Relaxed structures: R-3m GeSb2Te4(0001) on P-3m1 MgAl2C2(0001)

4 cells of GeSb2Te4(0001) on 7 of MgAl2C2(0001), with [2-1-10] along [5-4-10]; the film is strained by +4.5% and +4.5% in the plane and −5.8% along its normal. The learned potential PET-MAD placed the film on the substrate, for up to three pairs of terminations. DFT then relaxed up to 6 Å on each side of the interface, with the rest of the substrate held and the rest of the film rigid, and the same atoms of each slab alone.

The interface (56 Al, 56 C, 8 Ge, 28 Mg, 16 Sb and 32 Te atoms), relaxed in r2SCAN+rVV10:
196
Lattice="-1.6831 8.7457 0 -6.7324 -5.8304 0 0 0 60.48" pbc="T T F"
Al -6.733 -1.94 6.523
Al -3.367 -1.94 6.523
Al -5.05 0.975 6.523
Al -1.684 0.975 6.523
Al -6.733 3.891 6.523
Al -3.367 3.891 6.523
Al -1.684 6.806 6.523
C -6.733 -3.885 6.954
C -5.05 -0.969 6.954
C -1.683 -0.969 6.954
C -6.733 1.946 6.954
C -3.367 1.946 6.954
C -5.05 4.861 6.954
C -1.683 4.861 6.954
Mg -6.732 -5.827 8.54
Mg -5.048 -2.911 8.54
Mg -6.732 0.004 8.54
Mg -3.365 0.004 8.54
Mg -5.048 2.919 8.54
Mg -1.682 2.919 8.54
Mg -3.365 5.834 8.54
C -6.732 -1.942 10.096
C -3.366 -1.942 10.096
C -5.049 0.973 10.096
C -1.682 0.973 10.096
C -6.732 3.888 10.096
C -3.365 3.888 10.096
C -1.682 6.803 10.096
Al -6.733 -3.886 10.557
Al -5.05 -0.971 10.557
Al -1.684 -0.971 10.557
Al -6.733 1.945 10.557
Al -3.367 1.945 10.557
Al -5.05 4.86 10.557
Al -1.684 4.86 10.557
Al -6.732 -1.943 12.289
Al -3.366 -1.944 12.289
Al -5.049 0.972 12.289
Al -1.683 0.972 12.289
Al -6.732 3.887 12.289
Al -3.366 3.887 12.289
Al -1.683 6.802 12.289
C -6.732 -3.887 12.753
C -5.049 -0.972 12.753
C -1.683 -0.972 12.753
C -6.732 1.944 12.753
C -3.366 1.944 12.753
C -5.049 4.859 12.753
C -1.683 4.859 12.753
Mg -5.049 -2.915 14.307
Mg -6.732 0 14.307
Mg -3.366 0 14.307
Mg 0 0 14.307
Mg -5.049 2.915 14.307
Mg -1.683 2.915 14.307
Mg -3.366 5.831 14.307
C -6.732 -1.943 15.861
C -3.366 -1.944 15.861
C -5.049 0.972 15.861
C -1.683 0.972 15.861
C -6.732 3.887 15.861
C -3.366 3.887 15.861
C -1.683 6.802 15.861
Al -6.732 -3.887 16.325
Al -5.049 -0.972 16.325
Al -1.683 -0.972 16.325
Al -6.732 1.944 16.325
Al -3.366 1.944 16.325
Al -5.049 4.859 16.325
Al -1.683 4.859 16.325
Al -6.732 -1.943 18.049
Al -3.366 -1.944 18.049
Al -5.049 0.972 18.049
Al -1.683 0.972 18.049
Al -6.732 3.887 18.049
Al -3.366 3.887 18.049
Al -1.683 6.802 18.049
C -6.732 -3.887 18.514
C -5.049 -0.972 18.514
C -1.683 -0.972 18.514
C -6.732 1.944 18.514
C -3.366 1.944 18.514
C -5.049 4.859 18.514
C -1.683 4.859 18.514
Mg -5.049 -2.915 20.067
Mg -6.732 0 20.067
Mg -3.366 0 20.067
Mg 0 0 20.067
Mg -5.049 2.915 20.067
Mg -1.683 2.915 20.067
Mg -3.366 5.831 20.067
C -6.732 -1.943 21.621
C -3.366 -1.944 21.621
C -5.049 0.972 21.621
C -1.683 0.972 21.621
C -6.732 3.887 21.621
C -3.366 3.887 21.621
C -1.683 6.802 21.621
Al -6.732 -3.887 22.085
Al -5.049 -0.972 22.085
Al -1.683 -0.972 22.085
Al -6.732 1.944 22.085
Al -3.366 1.944 22.085
Al -5.049 4.859 22.085
Al -1.683 4.859 22.085
Al -6.731 -1.939 23.82
Al -3.362 -1.948 23.82
Al -5.048 0.966 23.828
Al -1.679 0.974 23.828
Al -6.737 3.885 23.82
Al -3.37 3.888 23.828
Al -1.683 6.802 23.823
C -6.731 -3.882 24.265
C -5.046 -0.977 24.265
C -1.682 -0.972 24.272
C -6.733 1.942 24.272
C -3.366 1.943 24.262
C -5.055 4.857 24.265
C -1.684 4.859 24.273
Mg -5.049 -2.916 25.829
Mg -3.347 -0.015 25.846
Mg -5.07 2.906 25.846
Mg -1.678 2.936 25.847
Mg -6.752 0.009 25.876
Mg -3.347 5.842 25.878
Mg -1.681 8.722 25.878
C -6.734 -1.936 27.392
C -3.357 -1.945 27.389
C -5.039 0.96 27.361
C -1.678 0.984 27.366
C -6.738 3.878 27.392
C -3.38 3.884 27.365
C -1.683 6.801 27.417
Al -6.731 -3.877 27.838
Al -5.043 -0.976 27.833
Al -3.367 1.944 27.805
Al -5.06 4.858 27.835
Al -1.683 -0.963 27.917
Al -6.727 1.938 27.917
Al -1.691 4.857 27.917
Te -5.055 -2.943 30.705
Te -1.668 -0.17 30.724
Te -6.023 1.493 30.718
Te -2.406 4.419 30.717
Sb -1.683 6.787 32.343
Sb -4.091 -0.596 32.412
Sb -0.793 2.588 32.429
Sb -5.214 3.849 32.421
Te -6.729 -1.075 34.312
Te -3.358 1.918 34.286
Te -7.496 3.417 34.299
Te -4.292 6.336 34.301
Ge -5.062 -2.921 35.927
Ge -1.696 -0.006 35.927
Ge -5.904 1.451 35.927
Ge -2.538 4.367 35.927
Te -4.206 -0.501 37.569
Te -0.839 2.414 37.569
Te -5.047 3.872 37.569
Te -1.681 6.787 37.569
Sb -6.74 -0.981 39.472
Sb -3.374 1.935 39.472
Sb -7.582 3.392 39.472
Sb -4.215 6.307 39.472
Te -5.048 -2.928 41.073
Te -1.682 -0.013 41.073
Te -5.89 1.445 41.073
Te -2.523 4.36 41.073
Te -4.206 -0.499 43.725
Te -0.84 2.416 43.725
Te -5.048 3.874 43.725
Te -1.681 6.789 43.725
Sb -6.741 -0.981 45.329
Sb -3.375 1.935 45.329
Sb -7.582 3.392 45.329
Sb -4.216 6.308 45.329
Te -5.047 -2.93 47.232
Te -1.681 -0.015 47.232
Te -5.888 1.443 47.232
Te -2.522 4.358 47.232
Ge -4.221 -0.492 48.877
Ge -0.854 2.423 48.877
Ge -5.062 3.881 48.877
Ge -1.696 6.796 48.877
Te -6.727 -0.986 50.513
Te -3.361 1.929 50.513
Te -7.569 3.386 50.513
Te -4.203 6.302 50.513
Sb -5.055 -2.919 52.447
Sb -1.689 -0.004 52.447
Sb -5.897 1.454 52.447
Sb -2.531 4.369 52.447
Te -4.201 -0.5 54.054
Te -0.835 2.415 54.054
Te -5.042 3.872 54.054
Te -1.676 6.788 54.054

The strained slab of R-3m GeSb2Te4(0001) alone (8 Ge, 16 Sb and 32 Te atoms), relaxed in r2SCAN+rVV10:
56
Lattice="-1.6831 8.7457 0 -6.7324 -5.8304 0 0 0 38.4" pbc="T T F"
Te -5.048 -2.968 7.554
Te -1.681 -0.053 7.554
Te -5.889 1.405 7.554
Te -2.523 4.32 7.554
Sb -4.203 -0.483 9.172
Sb -0.837 2.432 9.172
Sb -5.045 3.89 9.172
Sb -1.678 6.805 9.172
Te -6.732 -1.035 11.099
Te -3.365 1.881 11.099
Te -7.573 3.338 11.099
Te -4.207 6.254 11.099
Ge -5.059 -2.935 12.725
Ge -1.693 -0.02 12.725
Ge -5.9 1.437 12.725
Ge -2.534 4.353 12.725
Te -4.202 -0.515 14.367
Te -0.836 2.4 14.367
Te -5.044 3.858 14.367
Te -1.677 6.773 14.367
Sb -6.737 -0.995 16.27
Sb -3.37 1.92 16.27
Sb -7.578 3.378 16.27
Sb -4.212 6.293 16.27
Te -5.045 -2.942 17.87
Te -1.678 -0.027 17.87
Te -5.886 1.431 17.87
Te -2.52 4.346 17.87
Te -4.203 -0.513 20.523
Te -0.836 2.402 20.523
Te -5.044 3.86 20.523
Te -1.678 6.775 20.523
Sb -6.737 -0.995 22.127
Sb -3.371 1.921 22.127
Sb -7.579 3.378 22.127
Sb -4.213 6.293 22.127
Te -5.043 -2.944 24.029
Te -1.677 -0.029 24.029
Te -5.885 1.429 24.029
Te -2.519 4.344 24.029
Ge -4.217 -0.506 25.675
Ge -0.851 2.409 25.675
Ge -5.059 3.867 25.675
Ge -1.693 6.782 25.675
Te -6.724 -1.001 27.311
Te -3.358 1.915 27.311
Te -7.566 3.372 27.311
Te -4.199 6.287 27.311
Sb -5.052 -2.933 29.245
Sb -1.686 -0.018 29.245
Sb -5.893 1.439 29.245
Sb -2.527 4.355 29.245
Te -4.197 -0.514 30.852
Te -0.831 2.401 30.852
Te -5.039 3.858 30.852
Te -1.673 6.774 30.852
